Relaxed structures from a DFT study of Si on Se's site in free-standing monolayer 2H-MoSe2

They can include metastable forms and reference structures, such as a clean host or a free molecule. Learned potentials proposed many of the starting structures, and made any amorphous part.

A slab (Mo81Se161Si), relaxed in r2SCAN+rVV10:
243
Lattice="29.733 0 0 -14.8665 25.7495 0 0 0 19" pbc="T T F"
Se 3.369 1.895 7.809
Se 26.365 1.895 7.809
Se -1.673 4.831 7.809
Se 1.674 4.831 7.809
Se -13.171 24.746 7.809
Se 13.171 24.745 7.809
Se 6.641 1.904 7.853
Se 9.924 1.905 7.869
Se 13.219 1.906 7.873
Se 16.514 1.906 7.873
Se 19.809 1.906 7.869
Se 23.093 1.904 7.853
Se 4.97 4.776 7.862
Se 8.272 4.772 7.865
Se 11.569 4.769 7.872
Se 14.867 4.769 7.874
Se 18.164 4.769 7.872
Se 21.462 4.772 7.865
Se 24.764 4.776 7.863
Se 0 7.647 7.863
Se 6.616 7.638 7.865
Se 9.917 7.633 7.872
Se 13.217 7.631 7.874
Se 16.516 7.631 7.874
Se 19.816 7.633 7.872
Se 23.117 7.638 7.865
Se -3.317 7.659 7.853
Se 3.317 7.66 7.853
Se -4.961 10.502 7.869
Se -1.653 10.505 7.865
Se 1.654 10.505 7.865
Se 4.96 10.503 7.869
Se 8.263 10.495 7.872
Se 11.565 10.492 7.874
Se 14.867 10.491 7.875
Se 18.168 10.492 7.874
Se 21.47 10.495 7.872
Se 13.215 13.349 7.874
Se 16.518 13.349 7.874
Se -6.608 13.356 7.873
Se -3.304 13.358 7.872
Se 0 13.359 7.872
Se 3.304 13.358 7.872
Se 6.608 13.356 7.873
Se 9.911 13.351 7.874
Se 19.822 13.351 7.874
Se -8.256 16.21 7.873
Se -4.954 16.214 7.875
Se -1.651 16.216 7.875
Se 1.651 16.216 7.875
Se 4.954 16.214 7.875
Se 8.256 16.21 7.873
Se 11.56 16.207 7.872
Se 14.867 16.206 7.872
Se 18.172 16.207 7.872
Se -9.902 19.064 7.869
Se -6.602 19.07 7.872
Se -3.301 19.073 7.875
Se 0 19.074 7.877
Se 3.301 19.073 7.875
Se 6.602 19.07 7.872
Se 9.904 19.063 7.869
Se 13.211 19.061 7.865
Se 16.522 19.061 7.865
Se -11.543 21.908 7.853
Se -8.247 21.926 7.865
Se -4.949 21.931 7.873
Se -1.65 21.933 7.875
Se 1.649 21.933 7.875
Se 4.949 21.931 7.872
Se 8.248 21.926 7.865
Se 11.543 21.908 7.853
Se 14.867 21.918 7.862
Se -9.896 24.787 7.863
Se -6.594 24.79 7.865
Se -3.297 24.793 7.872
Se 0 24.794 7.875
Se 3.297 24.793 7.872
Se 6.594 24.79 7.865
Se 9.896 24.787 7.864
Se 0.001 1.907 7.976
Mo 3.3 0.002 9.499
Mo 6.624 0.001 9.516
Mo 13.216 -0.001 9.532
Mo 16.516 -0.001 9.532
Mo 19.816 -0.002 9.527
Mo 23.11 0.001 9.517
Mo 26.434 0.002 9.499
Mo 4.986 2.845 9.504
Mo 24.748 2.845 9.504
Mo 8.273 2.862 9.522
Mo 11.569 2.861 9.529
Mo 14.867 2.861 9.532
Mo 18.164 2.861 9.529
Mo 21.461 2.862 9.522
Mo 1.807 2.951 9.466
Mo 27.926 2.95 9.466
Mo 0 5.718 9.499
Mo 6.62 5.729 9.518
Mo 9.917 5.723 9.527
Mo 13.216 5.723 9.531
Mo 16.517 5.723 9.531
Mo 19.816 5.724 9.527
Mo 23.114 5.729 9.518
Mo -3.305 5.756 9.504
Mo 3.305 5.756 9.503
Mo -4.963 8.594 9.523
Mo -1.661 8.596 9.517
Mo 1.661 8.596 9.516
Mo 4.963 8.594 9.522
Mo 8.263 8.587 9.527
Mo 11.565 8.585 9.531
Mo 14.867 8.584 9.533
Mo 18.167 8.585 9.531
Mo 21.47 8.587 9.527
Mo -6.611 11.449 9.529
Mo 0 11.45 9.526
Mo 6.611 11.449 9.529
Mo 9.913 11.445 9.531
Mo 13.215 11.444 9.533
Mo 16.518 11.444 9.533
Mo 19.82 11.445 9.531
Mo -3.305 11.451 9.527
Mo 3.304 11.451 9.527
Mo -8.259 14.305 9.532
Mo -4.956 14.307 9.532
Mo -1.652 14.309 9.531
Mo 1.652 14.309 9.531
Mo 4.956 14.307 9.532
Mo 8.259 14.305 9.532
Mo 11.563 14.303 9.531
Mo 14.867 14.302 9.531
Mo 18.17 14.303 9.531
Mo -9.908 17.161 9.529
Mo -6.606 17.165 9.532
Mo -3.303 17.167 9.533
Mo 0 17.167 9.534
Mo 3.303 17.167 9.533
Mo 6.606 17.165 9.532
Mo 9.908 17.161 9.529
Mo 13.213 17.16 9.527
Mo 16.52 17.161 9.527
Mo -11.557 20.015 9.522
Mo -8.253 20.023 9.527
Mo -4.953 20.025 9.531
Mo -1.651 20.027 9.534
Mo 1.651 20.027 9.534
Mo 4.953 20.025 9.531
Mo 8.255 20.023 9.527
Mo 11.557 20.015 9.522
Mo 14.867 20.013 9.518
Mo -13.186 22.87 9.504
Mo -9.904 22.874 9.517
Mo -6.602 22.885 9.526
Mo -3.301 22.887 9.531
Mo 0 22.887 9.533
Mo 3.301 22.887 9.531
Mo 6.602 22.885 9.526
Mo 9.904 22.874 9.517
Mo 13.186 22.87 9.503
Mo 14.867 25.57 9.466
Mo -4.949 25.746 9.527
Si 0.001 1.907 10.606
Se 3.329 1.907 11.169
Se 6.623 1.905 11.177
Se 9.917 1.906 11.184
Se 13.216 1.907 11.189
Se 16.517 1.907 11.189
Se 19.816 1.907 11.183
Se 23.111 1.905 11.178
Se 26.405 1.907 11.169
Se -1.663 4.79 11.169
Se 1.664 4.79 11.169
Se 4.96 4.771 11.155
Se 8.263 4.77 11.18
Se 11.565 4.769 11.187
Se 14.867 4.769 11.189
Se 18.168 4.769 11.187
Se 21.47 4.77 11.18
Se 24.774 4.771 11.156
Se -3.309 7.643 11.178
Se 0.001 7.629 11.158
Se 3.31 7.644 11.177
Se 6.611 7.632 11.18
Se 9.913 7.63 11.185
Se 13.215 7.63 11.189
Se 16.518 7.63 11.189
Se 19.82 7.63 11.185
Se 23.122 7.632 11.18
Se -4.958 10.496 11.183
Se -1.652 10.494 11.182
Se 1.652 10.494 11.182
Se 4.958 10.496 11.184
Se 8.261 10.492 11.187
Se 11.563 10.491 11.189
Se 14.867 10.491 11.19
Se 18.169 10.491 11.189
Se 21.472 10.492 11.187
Se -6.608 13.353 11.189
Se -3.304 13.354 11.188
Se 0 13.353 11.187
Se 3.304 13.354 11.188
Se 6.608 13.353 11.189
Se 9.911 13.351 11.189
Se 13.215 13.351 11.189
Se 16.518 13.351 11.189
Se 19.822 13.351 11.189
Se -8.258 16.211 11.189
Se -4.955 16.213 11.19
Se -1.652 16.213 11.191
Se 1.652 16.213 11.191
Se 4.955 16.213 11.19
Se 8.258 16.211 11.189
Se 11.562 16.211 11.187
Se 14.867 16.211 11.185
Se 18.171 16.211 11.187
Se -9.907 19.069 11.184
Se -6.606 19.073 11.188
Se -3.303 19.074 11.191
Se 0 19.074 11.191
Se 3.303 19.074 11.191
Se 6.606 19.073 11.188
Se 9.907 19.069 11.183
Se 13.215 19.07 11.18
Se 16.519 19.07 11.18
Se -11.553 21.922 11.177
Se -8.256 21.933 11.182
Se -4.954 21.934 11.187
Se -1.651 21.934 11.191
Se 1.651 21.934 11.191
Se 4.954 21.934 11.187
Se 8.256 21.933 11.182
Se 11.554 21.922 11.177
Se 14.867 21.93 11.156
Se -13.201 24.774 11.169
Se -9.911 24.796 11.158
Se -6.604 24.794 11.182
Se -3.302 24.795 11.188
Se 0 24.795 11.19
Se 3.302 24.795 11.188
Se 6.604 24.794 11.182
Se 9.912 24.796 11.158
Se 13.202 24.774 11.169

A slab (Mo36Se71Si, charge -1, net moment 1 μB), relaxed in rev-vdW-DF2:
108
Lattice="19.8217 0 0 -9.9108 17.1661 0 0 0 19" pbc="T T F"
Se 0.001 1.907 7.819
Se 3.33 1.889 7.811
Se 6.614 1.903 7.843
Se 9.91 1.906 7.848
Se 13.207 1.903 7.839
Se 16.494 1.89 7.808
Se -1.649 4.799 7.809
Se 1.649 4.799 7.811
Se 4.953 4.767 7.842
Se 8.258 4.767 7.847
Se 11.562 4.767 7.846
Se 14.868 4.768 7.839
Se -3.304 7.638 7.84
Se 0 7.644 7.836
Se 3.304 7.637 7.841
Se 6.606 7.63 7.847
Se 9.911 7.629 7.848
Se 13.215 7.63 7.846
Se -4.954 10.491 7.848
Se -1.651 10.496 7.845
Se 1.652 10.495 7.845
Se 4.955 10.491 7.847
Se 8.258 10.491 7.846
Se 11.564 10.491 7.847
Se -6.6 13.347 7.842
Se -3.299 13.349 7.846
Se 3.3 13.349 7.844
Se 6.601 13.346 7.84
Se 0 13.351 7.847
Se 9.912 13.354 7.84
Se -8.23 16.2 7.813
Se -4.943 16.205 7.839
Se -1.648 16.21 7.846
Se 1.647 16.209 7.844
Se 4.944 16.205 7.836
Se 8.232 16.199 7.809
Mo 1.679 2.876 9.464
Mo 4.956 2.853 9.505
Mo 8.259 2.859 9.519
Mo 11.563 2.858 9.517
Mo 14.866 2.852 9.501
Mo 18.145 2.877 9.462
Mo -3.297 5.727 9.502
Mo -0.001 5.733 9.499
Mo 3.296 5.727 9.504
Mo 6.605 5.721 9.516
Mo 9.911 5.72 9.519
Mo 13.216 5.721 9.514
Mo -4.953 8.584 9.518
Mo -1.652 8.589 9.514
Mo 1.652 8.589 9.514
Mo 4.954 8.584 9.518
Mo 8.258 8.584 9.519
Mo 11.564 8.584 9.519
Mo -6.605 11.445 9.519
Mo -3.301 11.445 9.519
Mo 0 11.446 9.519
Mo 3.302 11.445 9.519
Mo 6.606 11.445 9.518
Mo 9.911 11.446 9.515
Mo -8.251 14.309 9.504
Mo -4.95 14.302 9.516
Mo -1.65 14.304 9.52
Mo 1.651 14.304 9.518
Mo 4.951 14.302 9.513
Mo 8.252 14.309 9.503
Mo 9.911 17.136 9.464
Mo -6.597 17.162 9.501
Mo -3.298 17.163 9.516
Mo 0 17.163 9.519
Mo 3.299 17.163 9.513
Mo 6.599 17.161 9.497
Si 0.001 1.907 10.996
Se 3.279 1.905 11.172
Se 6.6 1.905 11.187
Se 9.912 1.906 11.19
Se 13.223 1.905 11.184
Se 16.543 1.904 11.168
Se -1.637 4.749 11.169
Se 1.636 4.75 11.169
Se 4.943 4.762 11.177
Se 8.256 4.767 11.19
Se 11.567 4.767 11.189
Se 14.878 4.761 11.174
Se -3.298 7.623 11.185
Se 0 7.628 11.181
Se 3.298 7.624 11.186
Se 6.604 7.627 11.19
Se 9.911 7.629 11.19
Se 13.217 7.627 11.189
Se -4.954 10.49 11.191
Se -1.651 10.49 11.19
Se 1.652 10.491 11.19
Se 4.955 10.491 11.19
Se 8.26 10.494 11.189
Se 11.562 10.494 11.189
Se -6.609 13.359 11.187
Se -3.303 13.351 11.192
Se 0.001 13.351 11.191
Se 3.304 13.352 11.19
Se 6.609 13.359 11.185
Se 9.91 13.365 11.177
Se -8.269 16.236 11.169
Se -4.957 16.213 11.183
Se -1.651 16.211 11.191
Se 1.653 16.211 11.19
Se 4.958 16.213 11.18
Se 8.268 16.235 11.169

A slab (Mo81Se161Si, charge -1, net moment 1 μB), relaxed in r2SCAN+rVV10:
243
Lattice="29.733 0 0 -14.8665 25.7495 0 0 0 19" pbc="T T F"
Se 0.001 1.907 7.829
Se 3.331 1.889 7.819
Se 23.117 1.901 7.85
Se 26.404 1.889 7.817
Se -1.648 4.8 7.817
Se 1.649 4.8 7.819
Se 24.779 4.767 7.849
Se 0 7.647 7.847
Se 14.867 21.938 7.85
Se -13.185 24.783 7.821
Se -9.896 24.787 7.849
Se 9.896 24.787 7.846
Se 13.186 24.782 7.818
Se 6.616 1.901 7.853
Se 9.914 1.904 7.864
Se 13.216 1.905 7.867
Se 16.517 1.905 7.867
Se 19.818 1.904 7.863
Se 4.953 4.767 7.851
Se 8.259 4.766 7.86
Se 11.563 4.766 7.866
Se 14.867 4.767 7.868
Se 18.17 4.766 7.866
Se 21.474 4.766 7.859
Se -3.303 7.641 7.85
Se 3.304 7.64 7.852
Se 6.605 7.63 7.86
Se 9.91 7.629 7.866
Se 13.214 7.629 7.868
Se 16.519 7.629 7.868
Se 19.823 7.629 7.865
Se 23.128 7.631 7.859
Se -4.955 10.495 7.863
Se -1.652 10.502 7.859
Se 1.652 10.501 7.859
Se 4.954 10.495 7.863
Se 8.258 10.491 7.866
Se 11.562 10.491 7.868
Se 14.867 10.491 7.869
Se 18.171 10.491 7.868
Se 21.475 10.491 7.866
Se -6.606 13.354 7.867
Se -3.303 13.357 7.866
Se 0 13.358 7.865
Se 3.303 13.357 7.866
Se 6.606 13.354 7.867
Se 9.91 13.352 7.868
Se 13.214 13.352 7.868
Se 16.519 13.352 7.868
Se 19.823 13.352 7.868
Se -8.257 16.213 7.867
Se -4.953 16.214 7.868
Se -1.651 16.215 7.868
Se 1.651 16.215 7.868
Se 4.953 16.214 7.868
Se 8.257 16.213 7.867
Se 11.561 16.214 7.866
Se 14.866 16.214 7.865
Se 18.172 16.214 7.866
Se -9.906 19.072 7.864
Se -6.603 19.072 7.866
Se -3.301 19.073 7.868
Se 0 19.074 7.868
Se 3.301 19.073 7.868
Se 6.603 19.072 7.866
Se 9.907 19.072 7.863
Se 13.213 19.075 7.86
Se 16.52 19.075 7.86
Se -11.553 21.93 7.853
Se -8.25 21.93 7.859
Se -4.95 21.931 7.865
Se -1.65 21.933 7.868
Se 1.65 21.933 7.868
Se 4.95 21.931 7.865
Se 8.25 21.929 7.858
Se 11.554 21.929 7.85
Se -6.598 24.79 7.86
Se -3.3 24.793 7.866
Se 0 24.793 7.868
Se 3.3 24.793 7.866
Se 6.598 24.79 7.858
Mo 13.216 -0.002 9.524
Mo 16.517 -0.002 9.524
Mo 1.68 2.876 9.456
Mo 4.957 2.851 9.499
Mo 8.26 2.857 9.516
Mo 11.563 2.859 9.522
Mo 14.867 2.859 9.524
Mo 18.17 2.859 9.522
Mo 21.474 2.857 9.515
Mo 24.777 2.851 9.495
Mo 28.055 2.877 9.455
Mo -3.296 5.728 9.496
Mo -0.001 5.734 9.492
Mo 3.295 5.728 9.498
Mo 6.604 5.72 9.512
Mo 9.909 5.719 9.52
Mo 13.214 5.72 9.524
Mo 16.519 5.72 9.524
Mo 19.824 5.72 9.52
Mo 23.129 5.72 9.51
Mo -4.952 8.585 9.515
Mo -1.651 8.593 9.509
Mo 1.652 8.593 9.51
Mo 4.952 8.586 9.516
Mo 8.256 8.582 9.52
Mo 11.561 8.582 9.524
Mo 14.866 8.582 9.525
Mo 18.172 8.582 9.524
Mo 21.477 8.582 9.52
Mo -6.605 11.446 9.522
Mo -3.303 11.449 9.52
Mo 3.302 11.45 9.52
Mo 6.605 11.446 9.522
Mo 9.909 11.444 9.524
Mo 13.214 11.445 9.525
Mo 16.519 11.445 9.525
Mo 19.824 11.444 9.524
Mo 0 11.451 9.519
Mo -8.257 14.306 9.524
Mo -4.954 14.307 9.524
Mo -1.651 14.309 9.524
Mo 1.651 14.309 9.524
Mo 4.954 14.307 9.524
Mo 8.257 14.306 9.524
Mo 11.562 14.307 9.524
Mo 14.867 14.307 9.524
Mo 18.171 14.307 9.524
Mo -9.909 17.167 9.522
Mo -6.605 17.166 9.524
Mo -3.302 17.167 9.525
Mo 0 17.168 9.526
Mo 3.302 17.167 9.525
Mo 6.605 17.166 9.524
Mo 9.909 17.167 9.522
Mo 13.214 17.169 9.52
Mo 16.519 17.17 9.52
Mo -11.559 20.029 9.516
Mo -8.254 20.026 9.52
Mo -4.952 20.026 9.524
Mo -1.651 20.027 9.526
Mo 1.651 20.027 9.526
Mo 4.952 20.026 9.524
Mo 8.255 20.026 9.52
Mo 11.559 20.029 9.515
Mo 14.866 20.032 9.511
Mo -13.205 22.892 9.498
Mo -9.903 22.884 9.511
Mo -6.601 22.885 9.519
Mo -3.301 22.886 9.524
Mo 0 22.887 9.525
Mo 3.301 22.886 9.524
Mo 6.602 22.885 9.518
Mo 9.903 22.884 9.509
Mo 13.206 22.892 9.497
Mo -11.552 25.745 9.494
Mo -8.251 25.744 9.511
Mo -4.952 25.745 9.52
Mo 4.952 25.746 9.52
Mo 8.252 25.744 9.509
Mo 11.553 25.744 9.491
Mo 14.866 25.718 9.456
Si 0.001 1.907 10.974
Se 3.279 1.904 11.15
Se 26.455 1.903 11.146
Se -1.636 4.749 11.147
Se 1.635 4.75 11.147
Se -13.224 24.82 11.147
Se 13.223 24.819 11.147
Se 6.598 1.904 11.167
Se 9.908 1.905 11.176
Se 13.214 1.906 11.181
Se 16.519 1.906 11.181
Se 19.826 1.905 11.176
Se 23.136 1.903 11.164
Se 4.94 4.761 11.156
Se 8.251 4.765 11.172
Se 11.559 4.766 11.179
Se 14.867 4.767 11.181
Se 18.174 4.766 11.179
Se 21.483 4.764 11.171
Se 24.792 4.76 11.153
Se -3.296 7.623 11.165
Se 0 7.628 11.16
Se 3.296 7.624 11.166
Se 6.6 7.624 11.172
Se 9.906 7.626 11.177
Se 13.213 7.628 11.18
Se 16.52 7.628 11.18
Se 19.827 7.627 11.177
Se 23.133 7.624 11.171
Se -4.952 10.488 11.176
Se -1.65 10.491 11.174
Se 1.651 10.491 11.174
Se 4.951 10.489 11.176
Se 8.255 10.488 11.179
Se 11.561 10.49 11.18
Se 14.867 10.491 11.181
Se 18.172 10.49 11.18
Se 21.478 10.488 11.179
Se -6.605 13.351 11.181
Se -3.302 13.352 11.18
Se 0 13.353 11.179
Se 3.302 13.352 11.18
Se 6.605 13.351 11.181
Se 9.91 13.352 11.181
Se 13.214 13.354 11.18
Se 16.519 13.354 11.18
Se 19.823 13.352 11.181
Se -8.258 16.214 11.181
Se -4.954 16.213 11.182
Se -1.651 16.213 11.182
Se 1.651 16.213 11.182
Se 4.954 16.213 11.182
Se 8.258 16.214 11.181
Se 11.563 16.217 11.179
Se 14.867 16.218 11.177
Se 18.17 16.217 11.179
Se -9.91 19.078 11.176
Se -6.606 19.074 11.18
Se -3.303 19.074 11.182
Se 0 19.074 11.183
Se 3.303 19.074 11.182
Se 6.606 19.074 11.18
Se 9.911 19.078 11.176
Se 13.216 19.083 11.172
Se 16.517 19.083 11.172
Se -11.565 21.945 11.167
Se -8.258 21.936 11.175
Se -4.954 21.934 11.18
Se -1.651 21.934 11.182
Se 1.651 21.934 11.182
Se 4.954 21.934 11.179
Se 8.259 21.936 11.173
Se 11.564 21.945 11.165
Se 14.866 21.952 11.156
Se -9.912 24.797 11.162
Se -6.607 24.794 11.175
Se -3.304 24.794 11.18
Se 0 24.794 11.182
Se 3.304 24.794 11.18
Se 6.608 24.794 11.173
Se 9.913 24.797 11.159

A slab (Mo36Se71Si, charge -2), relaxed in rev-vdW-DF2:
108
Lattice="19.8217 0 0 -9.9108 17.1661 0 0 0 19" pbc="T T F"
Se 0.001 1.908 7.782
Se 3.315 1.893 7.829
Se 16.51 1.893 7.828
Se -1.644 4.785 7.828
Se 1.644 4.784 7.83
Se 0 7.642 7.849
Se -8.241 16.212 7.832
Se 4.945 16.206 7.849
Se 8.243 16.211 7.829
Se 6.611 1.9 7.859
Se 9.911 1.903 7.866
Se 13.211 1.9 7.856
Se 4.95 4.766 7.854
Se 8.257 4.764 7.867
Se 11.563 4.764 7.866
Se 14.871 4.766 7.852
Se -3.299 7.637 7.856
Se 3.299 7.636 7.858
Se 6.603 7.63 7.867
Se 9.91 7.63 7.87
Se 13.218 7.631 7.866
Se -4.952 10.493 7.866
Se -1.65 10.497 7.863
Se 1.65 10.497 7.863
Se 4.952 10.493 7.866
Se 8.256 10.494 7.867
Se 11.565 10.495 7.867
Se -6.598 13.353 7.859
Se -3.297 13.351 7.864
Se 0 13.352 7.866
Se 3.297 13.35 7.863
Se 6.599 13.352 7.857
Se 9.912 13.358 7.854
Se -4.945 16.207 7.851
Se -1.648 16.207 7.864
Se 1.647 16.207 7.863
Mo -0.001 0.033 9.473
Mo -1.623 2.847 9.471
Mo 1.625 2.844 9.472
Mo 4.952 2.854 9.517
Mo 8.258 2.854 9.536
Mo 11.565 2.854 9.534
Mo 14.87 2.853 9.514
Mo -3.296 5.723 9.514
Mo -0.001 5.732 9.511
Mo 3.295 5.723 9.516
Mo 6.601 5.719 9.532
Mo 9.91 5.719 9.538
Mo 13.22 5.719 9.53
Mo -4.949 8.585 9.535
Mo -1.648 8.59 9.529
Mo 1.647 8.59 9.53
Mo 4.948 8.585 9.536
Mo 8.256 8.585 9.538
Mo 11.565 8.585 9.538
Mo -6.602 11.45 9.536
Mo -3.299 11.447 9.538
Mo 0 11.448 9.538
Mo 3.299 11.447 9.537
Mo 6.602 11.449 9.535
Mo 9.911 11.452 9.532
Mo -8.253 14.313 9.517
Mo -4.947 14.306 9.531
Mo -1.648 14.303 9.539
Mo 1.649 14.303 9.538
Mo 4.948 14.306 9.529
Mo 8.254 14.312 9.516
Mo -6.598 17.163 9.513
Mo -3.3 17.159 9.531
Mo 0 17.161 9.537
Mo 3.3 17.159 9.529
Mo 6.6 17.161 9.509
Si 0 1.908 11.218
Se 3.251 1.909 11.177
Se 6.59 1.903 11.201
Se 9.912 1.904 11.207
Se 13.233 1.903 11.198
Se 16.572 1.908 11.173
Se -1.626 4.723 11.175
Se 1.624 4.723 11.174
Se 4.933 4.757 11.191
Se 8.252 4.764 11.205
Se 11.57 4.764 11.204
Se 14.888 4.756 11.188
Se -3.291 7.617 11.199
Se 0 7.619 11.197
Se 3.29 7.617 11.2
Se 6.6 7.626 11.205
Se 9.911 7.63 11.207
Se 13.222 7.625 11.204
Se -4.952 10.492 11.208
Se -1.65 10.489 11.208
Se 1.65 10.489 11.208
Se 4.952 10.493 11.207
Se 8.259 10.499 11.205
Se 11.563 10.499 11.205
Se -6.612 13.369 11.201
Se -3.304 13.354 11.209
Se 0.001 13.351 11.212
Se 3.305 13.355 11.208
Se 6.612 13.37 11.199
Se 9.911 13.378 11.191
Se -4.965 16.218 11.199
Se -1.654 16.212 11.209
Se 1.655 16.212 11.208
Se 4.965 16.218 11.195
Se -8.286 16.26 11.175
Se 8.285 16.258 11.175
